Relaxed surfaces of MnPt (P4/mmm)

Miller indices refer to the conventional cell with roughly a = 2.8 Å, c = 3.7 Å. A slab's termination, or an adsorbate's site, needn't be the most stable one. Unless it was free, the lattice is the bulk crystal's, which may come from another functional.

A (101) slab with CO added as an adsorbate (CMn24OPt24, net moment 0.1 μB), relaxed in r2SCAN with the first 24 atoms held:
50
Lattice="7.8937 4.8337 0 -0.4929 9.6673 0 0 0 21.0015" pbc="T T F"
Mn 3.848 2.356 5.816
Mn 2.368 4.773 5.816
Mn 7.795 4.773 5.816
Mn 0.888 7.19 5.816
Mn 6.315 7.19 5.816
Mn 4.835 9.607 5.816
Pt 1.11 2.341 5.96
Pt 5.057 4.758 5.96
Pt 3.577 7.175 5.96
Pt 2.097 9.592 5.96
Pt 7.524 9.592 5.96
Pt 6.044 12.009 5.96
Mn 1.487 0.91 8.131
Mn 0.007 3.327 8.131
Pt 2.733 3.335 8.112
Mn 5.434 3.327 8.131
Mn 3.954 5.744 8.131
Pt 1.253 5.752 8.112
Pt 6.68 5.752 8.112
Pt -0.227 8.169 8.112
Mn 2.474 8.161 8.131
Pt 5.2 8.169 8.112
Pt 3.72 10.586 8.112
Mn 6.421 10.578 8.131
Pt 0.214 1.794 10.39
Mn 2.959 1.812 10.369
Mn 1.477 4.23 10.363
Pt 4.193 4.234 10.405
Mn 6.901 4.227 10.385
Mn -0.005 6.648 10.363
Pt 2.692 6.634 10.386
Mn 5.426 6.642 10.363
Pt 1.202 9.042 10.39
Pt 6.639 9.05 10.386
Mn 3.946 9.061 10.363
Pt 5.184 11.478 10.404
Pt 1.817 2.799 12.53
Pt 0.343 5.227 12.534
Pt 4.318 7.598 12.534
Pt 2.826 10.014 12.53
Mn 0.634 0.389 12.637
Mn 4.462 2.733 12.66
Mn 3.03 5.185 12.687
Pt 5.762 5.187 12.684
Mn 1.589 7.594 12.672
Mn 6.993 7.631 12.672
Mn 5.502 10.009 12.688
Pt 6.747 12.442 12.683
C 6.665 4.081 14.142
O 6.696 4.1 15.314
